Relaxed structures from a DFT study of Si substituting for Cu at the (211) twin boundary in θ-CuAl2

They can include metastable forms and reference structures, such as a clean host or a free molecule. Learned potentials proposed many of the starting structures, and made any amorphous part.

A periodic cell (Al96Cu47Si), relaxed in r2SCAN with the first 24 atoms held:
144
Lattice="6.8402 -4.8015 0 1.689 9.603 0 0 0 28.1067" pbc="T T T"
Cu 1.464 2.077 0.713
Cu 2.308 6.878 0.713
Al 4.456 -0.753 1.02
Al 5.3 4.048 1.02
Al 5.98 -3.622 1.318
Al 6.825 1.18 1.318
Al 1.536 -0.371 1.495
Al 2.381 4.43 1.495
Al 3.8 1.877 1.702
Al 4.644 6.678 1.702
Cu 6.787 -1.255 1.821
Cu 7.631 3.546 1.821
Cu 1.587 2.341 26.371
Cu 2.431 7.142 26.371
Al 5.429 0.671 26.752
Al 6.273 5.473 26.752
Al 0.71 0.084 27.033
Al 1.554 4.885 27.033
Al 2.979 -1.721 27.088
Al 3.823 3.08 27.088
Al 6.177 -1.979 27.387
Al 7.022 2.823 27.387
Cu 3.087 0.707 27.653
Cu 3.932 5.509 27.653
Cu 5.324 0.29 3.059
Cu 6.168 5.093 3.057
Al 1.454 2.051 3.264
Al 2.296 6.851 3.264
Al 5.311 -2.194 3.71
Al 3.002 -0.577 3.676
Al 6.154 2.607 3.707
Al 3.848 4.223 3.675
Al 7.635 -0.091 4.006
Al 8.476 4.71 4.009
Cu 3.803 1.753 4.238
Cu 4.647 6.556 4.238
Cu 2.291 3.209 5.402
Cu 3.135 8.011 5.404
Al 5.296 0.219 5.612
Al 6.138 5.024 5.612
Al 6.796 -2.438 5.936
Al 7.639 2.363 5.932
Al 2.304 0.743 6.054
Al 3.152 5.543 6.053
Al 4.649 2.903 6.348
Al 3.8 -1.901 6.353
Cu 7.643 -0.11 6.558
Cu 8.48 4.688 6.562
Cu 5.292 -3.442 7.736
Cu 6.141 1.363 7.726
Al 2.293 3.153 7.96
Al 3.13 7.947 7.96
Al 6.126 -1.112 8.343
Al 3.793 0.507 8.28
Al 4.633 5.308 8.285
Al 6.972 3.685 8.357
Al 0.806 1.023 8.678
Al 1.644 5.818 8.699
Cu 3.785 -1.964 8.907
Cu 4.637 2.841 8.9
Cu 2.289 -0.519 10.099
Cu 3.149 4.293 10.11
Al 5.278 -3.49 10.265
Al 6.142 1.333 10.27
Al 0.8 3.427 10.533
Al 1.641 8.215 10.554
Al 3.145 1.817 10.696
Al 4.017 6.609 10.743
Al 4.635 -0.761 11.01
Al 5.48 4.001 11.041
Cu 0.791 0.95 11.221
Cu 1.635 5.734 11.262
Cu 6.099 -2.306 12.289
Cu 6.983 2.476 12.381
Al 2.281 -0.582 12.669
Al 3.11 4.135 12.693
Al 4.672 1.697 12.921
Al 7.809 4.813 12.92
Al 6.99 -0.093 12.964
Al 5.554 6.532 13.032
Al 1.512 2.009 13.319
Al 2.488 6.809 13.271
Cu 4.611 -0.698 13.585
Cu 5.464 4.069 13.628
Cu 6.238 -2.082 14.747
Si 7.051 2.665 14.744
Al 3.244 0.77 15.046
Al 4.096 5.56 15.087
Al 2.612 8.47 15.315
Al 1.704 3.659 15.371
Al 7.046 5.206 15.544
Al 6.127 0.314 15.559
Al 3.903 -1.86 15.746
Al 4.677 2.91 15.787
Cu 0.924 1.281 15.881
Cu 1.736 6.12 15.882
Cu 2.389 -0.265 17.105
Cu 3.205 4.547 17.124
Al 6.252 -2.035 17.324
Al 7.106 2.806 17.425
Al 4.701 0.597 17.747
Al 5.544 5.391 17.715
Al 2.375 2.223 17.773
Al 3.216 7.032 17.762
Al 0.087 0.125 18.07
Al 0.891 4.918 18.07
Cu 3.892 -1.742 18.285
Cu 4.737 3.067 18.296
Cu 5.405 -3.197 19.457
Cu 6.239 1.605 19.493
Al 2.401 -0.207 19.671
Al 3.24 4.605 19.673
Al 0.905 2.458 19.998
Al 1.75 7.256 20.005
Al 5.392 -0.732 20.112
Al 6.234 4.08 20.118
Al 3.891 1.91 20.419
Al 4.741 6.716 20.412
Cu 0.06 0.132 20.626
Cu 0.901 4.929 20.632
Cu 2.406 3.457 21.795
Cu 3.251 8.26 21.793
Al 5.408 -3.127 22.02
Al 6.255 1.676 22.035
Al 3.909 -0.49 22.353
Al 1.574 1.132 22.41
Al 4.751 4.311 22.356
Al 2.42 5.932 22.409
Al 6.898 -0.998 22.763
Al 7.746 3.809 22.76
Cu 3.91 1.98 22.968
Cu 4.757 6.781 22.961
Cu 5.399 0.537 24.17
Cu 6.246 5.341 24.169
Al 2.412 3.504 24.328
Al 3.259 8.303 24.327
Al 6.897 -3.391 24.606
Al 7.741 1.411 24.606
Al 4.525 -1.79 24.814
Al 5.371 3.013 24.816
Al 3.067 0.803 25.089
Al 3.915 5.608 25.09
Cu 6.906 -0.908 25.314
Cu 7.751 3.894 25.312

A periodic cell (Al96Cu47Si), relaxed in r2SCAN with the first 24 atoms held:
144
Lattice="6.8402 -4.8015 0 1.689 9.603 0 0 0 28.1067" pbc="T T T"
Cu 1.464 2.077 0.713
Cu 2.308 6.878 0.713
Al 4.456 -0.753 1.02
Al 5.3 4.048 1.02
Al 5.98 -3.622 1.318
Al 6.825 1.18 1.318
Al 1.536 -0.371 1.495
Al 2.381 4.43 1.495
Al 3.8 1.877 1.702
Al 4.644 6.678 1.702
Cu 6.787 -1.255 1.821
Cu 7.631 3.546 1.821
Cu 1.587 2.341 26.371
Cu 2.431 7.142 26.371
Al 5.429 0.671 26.752
Al 6.273 5.473 26.752
Al 0.71 0.084 27.033
Al 1.554 4.885 27.033
Al 2.979 -1.721 27.088
Al 3.823 3.08 27.088
Al 6.177 -1.979 27.387
Al 7.022 2.823 27.387
Cu 3.087 0.707 27.653
Cu 3.932 5.509 27.653
Cu 5.323 0.294 3.058
Cu 6.168 5.097 3.057
Al 1.452 2.055 3.265
Al 2.297 6.857 3.266
Al 5.311 -2.191 3.711
Al 3.002 -0.57 3.678
Al 6.15 2.613 3.706
Al 3.845 4.231 3.679
Al 7.634 -0.089 4.004
Al 8.475 4.715 4.007
Cu 3.8 1.761 4.236
Cu 4.646 6.562 4.238
Cu 2.288 3.218 5.407
Cu 3.134 8.022 5.403
Al 5.293 0.228 5.606
Al 6.138 5.033 5.613
Al 6.796 -2.425 5.939
Al 7.638 2.377 5.932
Al 2.3 0.753 6.053
Al 3.149 5.555 6.051
Al 4.643 2.92 6.346
Al 3.799 -1.891 6.352
Cu 7.638 -0.094 6.559
Cu 8.479 4.699 6.566
Cu 5.291 -3.426 7.736
Cu 6.128 1.38 7.713
Al 2.277 3.176 7.966
Al 3.141 7.964 7.954
Al 6.123 -1.1 8.341
Al 3.786 0.524 8.275
Al 4.617 5.333 8.283
Al 6.952 3.704 8.353
Al 0.81 1.035 8.684
Al 1.632 5.856 8.703
Cu 3.786 -1.947 8.908
Cu 4.622 2.863 8.905
Cu 2.311 -0.494 10.113
Cu 3.104 4.322 10.106
Al 6.087 1.304 10.222
Al 5.297 -3.459 10.266
Al 1.656 8.282 10.516
Al 0.779 3.452 10.557
Al 3.155 1.843 10.724
Al 3.994 6.64 10.753
Al 4.638 -0.774 11.043
Al 5.441 4.102 10.98
Cu 0.795 0.944 11.255
Cu 1.591 5.79 11.3
Cu 6.114 -2.313 12.316
Si 6.949 2.514 12.362
Al 2.286 -0.621 12.697
Al 3.117 4.146 12.677
Al 4.614 1.697 13.02
Al 5.56 6.535 13.024
Al 7.08 -0.161 13.081
Al 7.889 4.842 13.064
Al 1.548 2.009 13.34
Al 2.505 6.774 13.359
Cu 4.641 -0.691 13.612
Cu 5.456 4.082 13.574
Cu 7.104 2.727 14.741
Cu 6.211 -2.14 14.776
Al 3.238 0.75 15.107
Al 4.13 5.536 15.113
Al 1.689 3.595 15.434
Al 2.553 8.425 15.4
Al 6.154 0.361 15.559
Al 7 5.151 15.598
Al 3.9 -1.871 15.767
Al 4.752 2.912 15.759
Cu 1.762 6.041 15.849
Cu 0.908 1.244 15.905
Cu 2.37 -0.3 17.132
Cu 3.215 4.5 17.121
Al 6.245 -2.056 17.336
Al 7.094 2.733 17.323
Al 4.699 0.57 17.739
Al 2.384 2.181 17.791
Al 5.526 5.37 17.758
Al 3.223 6.984 17.765
Al 0.059 0.073 18.084
Al 0.907 4.886 18.071
Cu 3.895 -1.759 18.302
Cu 4.742 3.037 18.299
Cu 5.404 -3.219 19.469
Cu 6.252 1.584 19.471
Al 2.399 -0.221 19.68
Al 3.243 4.576 19.671
Al 0.9 2.436 20.005
Al 1.75 7.238 19.993
Al 5.396 -0.749 20.117
Al 6.235 4.049 20.122
Al 3.897 1.896 20.418
Al 4.737 6.696 20.418
Cu 0.055 0.109 20.632
Cu 0.905 4.912 20.629
Cu 2.405 3.442 21.797
Cu 3.247 8.242 21.794
Al 5.41 -3.138 22.024
Al 6.257 1.661 22.024
Al 3.907 -0.501 22.357
Al 1.574 1.116 22.412
Al 4.752 4.302 22.36
Al 2.417 5.917 22.413
Al 6.899 -1.007 22.762
Al 7.74 3.794 22.763
Cu 3.912 1.97 22.965
Cu 4.755 6.771 22.963
Cu 5.4 0.531 24.171
Cu 6.245 5.334 24.172
Al 2.415 3.499 24.327
Al 3.26 8.3 24.326
Al 6.898 -3.394 24.607
Al 7.739 1.407 24.609
Al 4.524 -1.795 24.816
Al 5.371 3.005 24.818
Al 3.07 0.8 25.092
Al 3.914 5.603 25.091
Cu 6.906 -0.912 25.312
Cu 7.752 3.89 25.311

A periodic cell (Al96Cu47Si), relaxed in r2SCAN with the first 24 atoms held:
144
Lattice="6.8402 -4.8015 0 1.689 9.603 0 0 0 28.1067" pbc="T T T"
Cu 1.464 2.077 0.713
Cu 2.308 6.878 0.713
Al 4.456 -0.753 1.02
Al 5.3 4.048 1.02
Al 5.98 -3.622 1.318
Al 6.825 1.18 1.318
Al 1.536 -0.371 1.495
Al 2.381 4.43 1.495
Al 3.8 1.877 1.702
Al 4.644 6.678 1.702
Cu 6.787 -1.255 1.821
Cu 7.631 3.546 1.821
Cu 1.587 2.341 26.371
Cu 2.431 7.142 26.371
Al 5.429 0.671 26.752
Al 6.273 5.473 26.752
Al 0.71 0.084 27.033
Al 1.554 4.885 27.033
Al 2.979 -1.721 27.088
Al 3.823 3.08 27.088
Al 6.177 -1.979 27.387
Al 7.022 2.823 27.387
Cu 3.087 0.707 27.653
Cu 3.932 5.509 27.653
Cu 5.318 0.284 3.055
Cu 6.164 5.087 3.057
Al 1.444 2.04 3.259
Al 2.29 6.839 3.26
Al 5.302 -2.2 3.708
Al 2.994 -0.593 3.676
Al 6.144 2.6 3.705
Al 3.84 4.211 3.675
Al 7.624 -0.104 4.005
Al 8.47 4.698 4.009
Cu 3.79 1.737 4.236
Cu 4.638 6.542 4.237
Cu 2.273 3.189 5.393
Cu 3.118 7.991 5.398
Al 5.279 0.191 5.601
Al 6.123 5.006 5.608
Al 6.777 -2.464 5.935
Al 7.625 2.337 5.933
Al 2.28 0.722 6.047
Al 3.129 5.525 6.044
Al 4.631 2.882 6.332
Al 3.781 -1.924 6.354
Cu 7.619 -0.139 6.554
Cu 8.46 4.663 6.56
Cu 5.27 -3.47 7.734
Cu 6.113 1.326 7.717
Al 2.25 3.107 7.943
Al 3.107 7.912 7.951
Al 6.106 -1.148 8.346
Al 3.764 0.456 8.267
Al 6.946 3.652 8.341
Al 4.602 5.28 8.269
Al 0.774 0.973 8.694
Al 1.617 5.794 8.685
Cu 3.762 -2 8.91
Cu 4.591 2.798 8.857
Cu 2.259 -0.576 10.109
Cu 3.097 4.255 10.077
Al 5.268 -3.509 10.276
Al 6.094 1.287 10.256
Al 0.751 3.373 10.549
Al 3.084 1.782 10.646
Al 1.597 8.179 10.562
Al 3.978 6.556 10.76
Al 5.458 3.98 10.909
Al 4.617 -0.831 11.026
Cu 1.583 5.711 11.246
Cu 0.768 0.887 11.255
Cu 6.083 -2.394 12.352
Cu 6.886 2.469 12.356
Al 3.004 4.078 12.611
Al 2.259 -0.666 12.693
Al 4.598 1.578 12.819
Al 6.94 -0.11 12.941
Al 7.867 4.718 13.026
Al 5.519 6.534 13.015
Al 2.336 6.755 13.34
Al 1.508 1.953 13.362
Cu 4.605 -0.735 13.607
Si 5.389 4.002 13.557
Cu 6.309 -1.994 14.794
Cu 7.107 2.913 14.798
Al 3.323 0.8 15.075
Al 4.087 5.631 15.107
Al 1.792 3.718 15.332
Al 2.662 8.5 15.323
Al 6.227 0.465 15.531
Al 7.199 5.299 15.67
Al 3.961 -1.852 15.772
Al 4.76 2.948 15.834
Cu 1.034 1.36 15.914
Cu 1.774 6.163 15.89
Cu 2.444 -0.229 17.123
Cu 3.257 4.585 17.13
Al 6.312 -1.966 17.349
Al 7.135 2.852 17.348
Al 4.76 0.627 17.744
Al 5.572 5.435 17.746
Al 2.435 2.271 17.796
Al 3.273 7.069 17.765
Al 0.141 0.165 18.087
Al 0.946 4.978 18.065
Cu 3.944 -1.701 18.302
Cu 4.774 3.11 18.326
Cu 5.444 -3.155 19.479
Cu 6.287 1.654 19.479
Al 2.446 -0.175 19.683
Al 3.273 4.636 19.688
Al 0.936 2.492 20.009
Al 1.789 7.289 19.994
Al 5.432 -0.689 20.123
Al 6.272 4.116 20.132
Al 3.927 1.954 20.424
Al 4.776 6.75 20.416
Cu 0.095 0.159 20.625
Cu 0.935 4.965 20.627
Cu 2.427 3.49 21.807
Cu 3.277 8.286 21.797
Al 5.438 -3.101 22.033
Al 6.279 1.701 22.035
Al 3.934 -0.47 22.358
Al 1.594 1.158 22.415
Al 4.771 4.334 22.364
Al 2.439 5.963 22.416
Al 6.919 -0.968 22.761
Al 7.769 3.833 22.76
Cu 3.93 2.001 22.965
Cu 4.777 6.803 22.966
Cu 5.411 0.553 24.175
Cu 6.259 5.355 24.173
Al 2.426 3.516 24.337
Al 3.269 8.316 24.333
Al 6.907 -3.384 24.606
Al 7.747 1.419 24.605
Al 4.536 -1.775 24.822
Al 5.379 3.026 24.822
Al 3.079 0.819 25.087
Al 3.926 5.62 25.089
Cu 6.912 -0.902 25.314
Cu 7.757 3.899 25.313

A periodic cell (Al96Cu47Si), relaxed in r2SCAN with the first 24 atoms held:
144
Lattice="6.8402 -4.8015 0 1.689 9.603 0 0 0 28.1067" pbc="T T T"
Cu 1.464 2.077 0.713
Cu 2.308 6.878 0.713
Al 4.456 -0.753 1.02
Al 5.3 4.048 1.02
Al 5.98 -3.622 1.318
Al 6.825 1.18 1.318
Al 1.536 -0.371 1.495
Al 2.381 4.43 1.495
Al 3.8 1.877 1.702
Al 4.644 6.678 1.702
Cu 6.787 -1.255 1.821
Cu 7.631 3.546 1.821
Cu 1.587 2.341 26.371
Cu 2.431 7.142 26.371
Al 5.429 0.671 26.752
Al 6.273 5.473 26.752
Al 0.71 0.084 27.033
Al 1.554 4.885 27.033
Al 2.979 -1.721 27.088
Al 3.823 3.08 27.088
Al 6.177 -1.979 27.387
Al 7.022 2.823 27.387
Cu 3.087 0.707 27.653
Cu 3.932 5.509 27.653
Cu 5.325 0.284 3.057
Cu 6.171 5.085 3.057
Al 1.451 2.039 3.261
Al 2.296 6.841 3.262
Al 5.312 -2.202 3.71
Al 3.002 -0.592 3.673
Al 6.155 2.6 3.709
Al 3.847 4.211 3.674
Al 7.635 -0.106 4.008
Al 8.481 4.698 4.007
Cu 3.802 1.737 4.238
Cu 4.648 6.539 4.237
Cu 2.292 3.188 5.401
Cu 3.137 7.99 5.399
Al 5.296 0.194 5.607
Al 6.141 5 5.609
Al 6.795 -2.466 5.932
Al 7.641 2.336 5.93
Al 2.305 0.719 6.055
Al 3.152 5.523 6.052
Al 3.806 -1.924 6.349
Al 4.653 2.876 6.346
Cu 7.64 -0.142 6.56
Cu 8.484 4.66 6.558
Cu 5.298 -3.473 7.728
Cu 6.143 1.325 7.731
Al 2.286 3.102 7.951
Al 3.14 7.913 7.953
Al 3.793 0.461 8.284
Al 6.973 3.656 8.35
Al 4.642 5.27 8.278
Al 6.13 -1.152 8.354
Al 0.804 0.967 8.69
Al 1.655 5.779 8.68
Cu 3.792 -2.002 8.901
Cu 4.633 2.792 8.889
Cu 2.303 -0.567 10.112
Cu 3.148 4.239 10.079
Al 5.296 -3.522 10.266
Al 6.127 1.265 10.263
Al 0.809 3.356 10.543
Al 1.656 8.162 10.538
Al 3.168 1.765 10.726
Al 4.013 6.558 10.729
Al 4.64 -0.845 11.034
Al 5.491 3.976 11.002
Cu 0.799 0.877 11.242
Cu 1.64 5.676 11.223
Cu 6.138 -2.389 12.346
Cu 6.97 2.434 12.297
Al 3.141 4.134 12.646
Al 2.27 -0.696 12.703
Al 6.981 -0.105 12.933
Al 7.83 4.668 12.939
Al 4.739 1.692 12.952
Al 5.561 6.498 12.982
Al 1.59 1.977 13.275
Al 2.354 6.736 13.308
Cu 4.633 -0.743 13.583
Cu 5.443 4.07 13.57
Cu 6.291 -2.057 14.803
Cu 7.098 2.749 14.752
Al 3.299 0.747 15.017
Al 4.104 5.58 15.051
Al 1.828 3.708 15.267
Al 2.59 8.43 15.306
Al 6.21 0.388 15.539
Al 6.96 5.169 15.49
Al 4.735 2.927 15.733
Al 3.906 -1.864 15.753
Si 0.892 1.342 15.932
Cu 1.779 6.103 15.884
Cu 2.346 -0.197 17.084
Cu 3.238 4.565 17.11
Al 7.093 2.783 17.301
Al 6.207 -1.938 17.404
Al 4.694 0.634 17.709
Al 5.556 5.443 17.722
Al 2.399 2.298 17.818
Al 3.226 7.069 17.756
Al 6.845 -4.7 18.128
Al 0.93 4.943 18.068
Cu 3.869 -1.69 18.296
Cu 4.759 3.1 18.28
Cu 5.385 -3.156 19.487
Cu 6.255 1.636 19.456
Al 2.384 -0.156 19.665
Al 3.255 4.627 19.677
Al 0.888 2.484 20.012
Al 1.753 7.288 19.994
Al 5.379 -0.685 20.116
Al 6.234 4.104 20.118
Al 3.907 1.943 20.413
Al 4.728 6.755 20.413
Cu 0.048 0.16 20.648
Cu 0.905 4.961 20.622
Cu 2.407 3.482 21.792
Cu 3.249 8.285 21.799
Al 5.406 -3.101 22.039
Al 6.251 1.694 22.02
Al 3.908 -0.473 22.358
Al 1.575 1.153 22.416
Al 4.753 4.329 22.358
Al 2.42 5.956 22.408
Al 6.899 -0.973 22.758
Al 7.74 3.821 22.765
Cu 3.911 1.997 22.961
Cu 4.753 6.797 22.965
Cu 5.401 0.551 24.17
Cu 6.244 5.352 24.175
Al 2.412 3.512 24.328
Al 3.256 8.314 24.332
Al 6.896 -3.384 24.61
Al 7.739 1.417 24.606
Al 4.526 -1.777 24.811
Al 5.37 3.022 24.815
Al 3.071 0.815 25.087
Al 3.915 5.616 25.089
Cu 6.906 -0.902 25.312
Cu 7.75 3.898 25.313

A periodic cell (Al96Cu47Si), relaxed in r2SCAN with the first 24 atoms held:
144
Lattice="6.8402 -4.8015 0 1.689 9.603 0 0 0 28.1067" pbc="T T T"
Cu 1.464 2.077 0.713
Cu 2.308 6.878 0.713
Al 4.456 -0.753 1.02
Al 5.3 4.048 1.02
Al 5.98 -3.622 1.318
Al 6.825 1.18 1.318
Al 1.536 -0.371 1.495
Al 2.381 4.43 1.495
Al 3.8 1.877 1.702
Al 4.644 6.678 1.702
Cu 6.787 -1.255 1.821
Cu 7.631 3.546 1.821
Cu 1.587 2.341 26.371
Cu 2.431 7.142 26.371
Al 5.429 0.671 26.752
Al 6.273 5.473 26.752
Al 0.71 0.084 27.033
Al 1.554 4.885 27.033
Al 2.979 -1.721 27.088
Al 3.823 3.08 27.088
Al 6.177 -1.979 27.387
Al 7.022 2.823 27.387
Cu 3.087 0.707 27.653
Cu 3.932 5.509 27.653
Cu 5.324 0.291 3.058
Cu 6.165 5.096 3.052
Al 1.453 2.055 3.266
Al 2.296 6.853 3.262
Al 5.308 -2.193 3.707
Al 3.002 -0.575 3.677
Al 6.15 2.61 3.704
Al 3.847 4.23 3.678
Al 7.631 -0.093 4.01
Al 8.476 4.714 3.997
Cu 3.801 1.757 4.238
Cu 4.645 6.562 4.237
Cu 2.293 3.219 5.404
Cu 3.127 8.014 5.399
Al 5.296 0.227 5.613
Al 6.133 5.031 5.602
Al 6.791 -2.424 5.925
Al 7.637 2.368 5.926
Al 2.305 0.747 6.044
Al 3.155 5.551 6.057
Al 4.654 2.911 6.342
Al 3.787 -1.877 6.351
Cu 8.468 4.697 6.539
Cu 7.643 -0.105 6.57
Cu 5.275 -3.418 7.719
Cu 6.144 1.377 7.731
Al 2.322 3.173 7.959
Al 3.112 7.976 7.97
Al 6.088 -1.094 8.334
Al 3.772 0.538 8.292
Al 6.976 3.713 8.342
Al 4.628 5.334 8.296
Al 0.795 1.063 8.588
Al 1.661 5.821 8.693
Cu 3.754 -1.925 8.904
Cu 4.657 2.861 8.902
Cu 3.158 4.29 10.127
Al 5.211 -3.462 10.23
Cu 2.266 -0.471 10.155
Al 6.137 1.32 10.275
Al 0.799 3.496 10.498
Al 1.613 8.158 10.545
Al 3.255 1.848 10.764
Al 4.021 6.635 10.789
Al 4.647 -0.778 11.04
Al 5.496 4.021 11.054
Si 0.792 0.948 11.216
Cu 1.655 5.733 11.276
Cu 6.176 -2.357 12.284
Cu 6.962 2.474 12.339
Al 3.116 4.143 12.713
Al 2.324 -0.704 12.773
Al 7.019 -0.093 12.989
Al 5.623 6.509 13.03
Al 4.729 1.719 13.064
Al 7.866 4.683 13.075
Al 1.587 1.975 13.407
Al 2.362 6.798 13.359
Cu 4.653 -0.711 13.613
Cu 5.453 4.095 13.614
Cu 6.249 -2.127 14.749
Cu 7.068 2.719 14.798
Al 3.288 0.741 15.122
Al 4.092 5.569 15.084
Al 1.7 3.64 15.424
Al 2.545 8.421 15.425
Al 6.168 0.363 15.55
Al 7.003 5.167 15.595
Al 3.908 -1.885 15.759
Al 4.74 2.937 15.775
Cu 0.935 1.254 15.893
Cu 1.758 6.068 15.903
Cu 2.379 -0.291 17.134
Cu 3.226 4.523 17.131
Al 6.249 -2.058 17.322
Al 7.094 2.763 17.345
Al 4.708 0.578 17.739
Al 2.395 2.198 17.784
Al 5.538 5.385 17.757
Al 3.235 6.998 17.792
Al 0.07 0.093 18.088
Al 0.908 4.889 18.079
Cu 3.905 -1.747 18.303
Cu 4.741 3.052 18.312
Cu 5.412 -3.202 19.475
Cu 6.254 1.594 19.47
Al 2.405 -0.215 19.683
Al 3.249 4.593 19.683
Al 0.907 2.448 20.003
Al 1.751 7.25 20.008
Al 5.394 -0.736 20.124
Al 6.243 4.063 20.123
Al 3.896 1.905 20.42
Al 4.744 6.711 20.422
Cu 0.062 0.122 20.636
Cu 0.905 4.921 20.632
Cu 2.407 3.451 21.8
Cu 3.252 8.254 21.802
Al 5.413 -3.131 22.03
Al 6.256 1.671 22.026
Al 3.91 -0.493 22.361
Al 1.575 1.125 22.418
Al 4.754 4.31 22.36
Al 2.421 5.927 22.416
Al 6.899 -0.999 22.764
Al 7.745 3.802 22.765
Cu 3.915 1.978 22.966
Cu 4.758 6.779 22.968
Cu 5.402 0.537 24.173
Cu 6.246 5.338 24.173
Al 2.417 3.502 24.33
Al 3.261 8.305 24.331
Al 6.895 -3.392 24.611
Al 7.741 1.41 24.609
Al 4.527 -1.791 24.819
Al 5.372 3.011 24.818
Al 3.071 0.804 25.091
Al 3.916 5.607 25.092
Cu 6.907 -0.909 25.313
Cu 7.751 3.892 25.314

A periodic cell (Al96Cu47Si), relaxed in r2SCAN with the first 24 atoms held:
144
Lattice="6.8402 -4.8015 0 1.689 9.603 0 0 0 28.1067" pbc="T T T"
Cu 1.464 2.077 0.713
Cu 2.308 6.878 0.713
Al 4.456 -0.753 1.02
Al 5.3 4.048 1.02
Al 5.98 -3.622 1.318
Al 6.825 1.18 1.318
Al 1.536 -0.371 1.495
Al 2.381 4.43 1.495
Al 3.8 1.877 1.702
Al 4.644 6.678 1.702
Cu 6.787 -1.255 1.821
Cu 7.631 3.546 1.821
Cu 1.587 2.341 26.371
Cu 2.431 7.142 26.371
Al 5.429 0.671 26.752
Al 6.273 5.473 26.752
Al 0.71 0.084 27.033
Al 1.554 4.885 27.033
Al 2.979 -1.721 27.088
Al 3.823 3.08 27.088
Al 6.177 -1.979 27.387
Al 7.022 2.823 27.387
Cu 3.087 0.707 27.653
Cu 3.932 5.509 27.653
Cu 5.324 0.285 3.056
Cu 6.168 5.088 3.056
Al 1.451 2.042 3.262
Al 2.294 6.842 3.261
Al 5.309 -2.199 3.706
Al 3 -0.587 3.674
Al 6.152 2.602 3.705
Al 3.845 4.213 3.674
Al 7.634 -0.103 4.005
Al 8.478 4.698 4.006
Cu 3.802 1.741 4.236
Cu 4.645 6.542 4.235
Cu 2.29 3.193 5.398
Cu 3.134 7.994 5.397
Al 5.295 0.2 5.605
Al 6.136 5.001 5.606
Al 6.795 -2.461 5.926
Al 7.637 2.34 5.926
Al 2.304 0.725 6.051
Al 3.147 5.527 6.053
Al 3.803 -1.92 6.344
Al 4.646 2.881 6.345
Cu 7.637 -0.135 6.554
Cu 8.48 4.663 6.557
Cu 5.293 -3.47 7.722
Cu 6.14 1.333 7.725
Al 2.286 3.112 7.949
Al 3.129 7.909 7.947
Al 6.125 -1.144 8.339
Al 3.793 0.469 8.276
Al 6.968 3.657 8.347
Al 4.634 5.272 8.281
Al 0.803 0.977 8.679
Al 1.647 5.777 8.686
Cu 3.787 -2 8.886
Cu 4.628 2.803 8.889
Cu 2.296 -0.566 10.086
Cu 3.139 4.243 10.096
Al 5.279 -3.529 10.254
Al 6.127 1.28 10.258
Al 0.801 3.368 10.526
Al 1.647 8.161 10.535
Al 3.15 1.768 10.712
Al 4.01 6.568 10.733
Al 4.627 -0.828 11.014
Al 5.469 3.971 11.016
Cu 0.789 0.874 11.223
Cu 1.64 5.687 11.241
Cu 6.123 -2.367 12.286
Cu 6.954 2.43 12.313
Al 2.264 -0.715 12.669
Al 3.097 4.095 12.682
Al 6.959 -0.112 12.919
Al 4.704 1.684 12.948
Al 7.831 4.689 12.945
Al 5.591 6.498 12.962
Al 1.512 1.928 13.299
Al 2.348 6.752 13.328
Cu 4.598 -0.724 13.577
Cu 5.457 4.062 13.57
Cu 6.229 -2.075 14.739
Cu 7.131 2.744 14.762
Al 3.26 0.774 15.044
Al 4.109 5.544 14.985
Al 1.726 3.635 15.274
Al 2.594 8.439 15.348
Al 6.202 0.381 15.516
Al 7.019 5.183 15.515
Al 3.887 -1.882 15.732
Al 4.79 2.892 15.703
Cu 0.934 1.29 15.852
Cu 1.795 6.068 15.927
Cu 2.395 -0.253 17.093
Si 3.217 4.583 17.158
Al 6.259 -2.017 17.285
Al 7.106 2.807 17.322
Al 4.717 0.642 17.697
Al 5.63 5.462 17.732
Al 2.356 2.183 17.757
Al 3.231 7.119 17.832
Al 0.074 0.134 18.062
Al 7.665 0.131 18.114
Cu 3.917 -1.7 18.281
Cu 4.711 3.137 18.258
Cu 5.445 -3.14 19.469
Cu 6.229 1.67 19.47
Al 2.417 -0.173 19.674
Al 3.257 4.67 19.781
Al 0.926 2.502 20
Al 1.722 7.298 20.022
Al 5.396 -0.677 20.117
Al 6.23 4.13 20.118
Al 3.884 1.963 20.403
Al 4.782 6.772 20.416
Cu 0.07 0.166 20.629
Cu 0.896 4.973 20.641
Cu 2.398 3.483 21.82
Cu 3.26 8.287 21.792
Al 5.424 -3.099 22.035
Al 6.245 1.709 22.028
Al 3.918 -0.469 22.358
Al 1.579 1.154 22.419
Al 4.758 4.33 22.366
Al 2.419 5.964 22.425
Al 6.9 -0.97 22.77
Al 7.747 3.827 22.759
Cu 3.91 1.996 22.968
Cu 4.764 6.803 22.964
Cu 5.402 0.553 24.177
Cu 6.247 5.353 24.171
Al 2.417 3.516 24.341
Al 3.258 8.313 24.329
Al 6.893 -3.383 24.613
Al 7.739 1.418 24.611
Al 4.53 -1.776 24.817
Al 5.373 3.024 24.814
Al 3.073 0.814 25.091
Al 3.92 5.62 25.088
Cu 6.906 -0.902 25.318
Cu 7.751 3.897 25.313
